Relaxed surfaces of Ba2As (P-3m1)

Miller indices refer to the conventional cell with roughly a = 4.8 Å, c = 8.3 Å. A slab's termination, or an adsorbate's site, needn't be the most stable one. Unless it was free, the lattice is the bulk crystal's, which may come from another functional.

A (0001) slab (2 As and 4 Ba atoms), relaxed in RPBE:
6
Lattice="4.7543 0 0 -2.3772 4.1174 0 0 0 27.6205" pbc="T T F"
Ba 2.377 1.372 7.965
As 0 0 9.641
Ba 0 2.745 11.509
Ba 2.377 1.372 16.111
As 0 0 17.98
Ba 0 2.745 19.656

A (0001) slab with H added as an adsorbate (6 As, 12 Ba and 1 H atoms), relaxed in RPBE with the first 9 atoms held:
19
Lattice="0 8.2347 0 -7.1315 4.1174 0 0 0 27.6205" pbc="T T F"
Ba -2.377 1.372 6.715
Ba -4.754 5.49 6.715
Ba 0 5.49 6.715
As 0 0 8.391
As -2.377 4.117 8.391
As -4.754 8.235 8.391
Ba -4.754 2.745 10.259
Ba 0 2.745 10.259
Ba -2.377 6.862 10.259
Ba -2.267 1.309 14.901
Ba -4.644 5.428 14.951
Ba -7.022 9.543 14.951
As -6.978 4.029 16.737
As -2.267 4.101 16.736
As -4.685 8.147 16.736
Ba -4.461 2.576 18.48
Ba -0.071 2.577 18.482
Ba -2.267 7.008 18.482
H -2.264 1.307 19.588

A (0001) slab (6 As and 12 Ba atoms), relaxed in RPBE with the first 9 atoms held:
18
Lattice="0 8.2347 0 -7.1315 4.1174 0 0 0 27.6205" pbc="T T F"
Ba -2.377 1.372 6.715
Ba -4.754 5.49 6.715
Ba 0 5.49 6.715
As 0 0 8.391
As -2.377 4.117 8.391
As -4.754 8.235 8.391
Ba -4.754 2.745 10.259
Ba 0 2.745 10.259
Ba -2.377 6.862 10.259
Ba -2.436 9.573 14.844
Ba -4.813 5.457 14.85
Ba -0.058 5.456 14.85
As -2.437 4.081 16.728
As -4.812 8.202 16.727
As -0.062 8.201 16.728
Ba -0.055 2.713 18.395
Ba -2.438 6.825 18.397
Ba -4.817 10.946 18.397

A (0001) slab with CH3 added as an adsorbate (6 As, 12 Ba, 1 C and 3 H atoms), relaxed in RPBE with the first 9 atoms held:
22
Lattice="0 8.2347 0 -7.1315 4.1174 0 0 0 27.6205" pbc="T T F"
Ba -2.377 1.372 6.715
Ba -4.754 5.49 6.715
Ba 0 5.49 6.715
As 0 0 8.391
As -2.377 4.117 8.391
As -4.754 8.235 8.391
Ba -4.754 2.745 10.259
Ba 0 2.745 10.259
Ba -2.377 6.862 10.259
Ba -4.498 5.307 14.943
Ba -6.873 9.423 14.943
Ba -2.123 9.425 14.896
As -2.115 3.977 16.735
As -4.536 8.024 16.74
As -6.83 12.144 16.736
Ba -7.055 6.57 18.476
Ba -2.116 6.882 18.473
Ba -4.315 10.691 18.471
C -2.132 9.407 20.259
H -3.02 8.893 20.704
H -2.145 2.17 20.762
H -1.273 8.894 20.756

A (0001) slab with CH3 added as an adsorbate (6 As, 12 Ba, 1 C and 3 H atoms), relaxed in RPBE with the first 9 atoms held:
22
Lattice="0 8.2347 0 -7.1315 4.1174 0 0 0 27.6205" pbc="T T F"
Ba -2.377 1.372 6.715
Ba -4.754 5.49 6.715
Ba 0 5.49 6.715
As 0 0 8.391
As -2.377 4.117 8.391
As -4.754 8.235 8.391
Ba -4.754 2.745 10.259
Ba 0 2.745 10.259
Ba -2.377 6.862 10.259
Ba -2.347 1.389 14.839
Ba -4.784 5.507 14.839
Ba 0 5.456 14.839
As -2.454 4.162 16.71
As 0 8.146 16.71
As -4.678 8.279 16.71
Ba -4.754 2.745 18.352
Ba 0 2.745 18.383
Ba -2.377 6.862 18.353
C 0 2.745 21.171
H -0.507 1.866 21.624
H -0.508 3.624 21.624
H -6.116 6.863 21.624
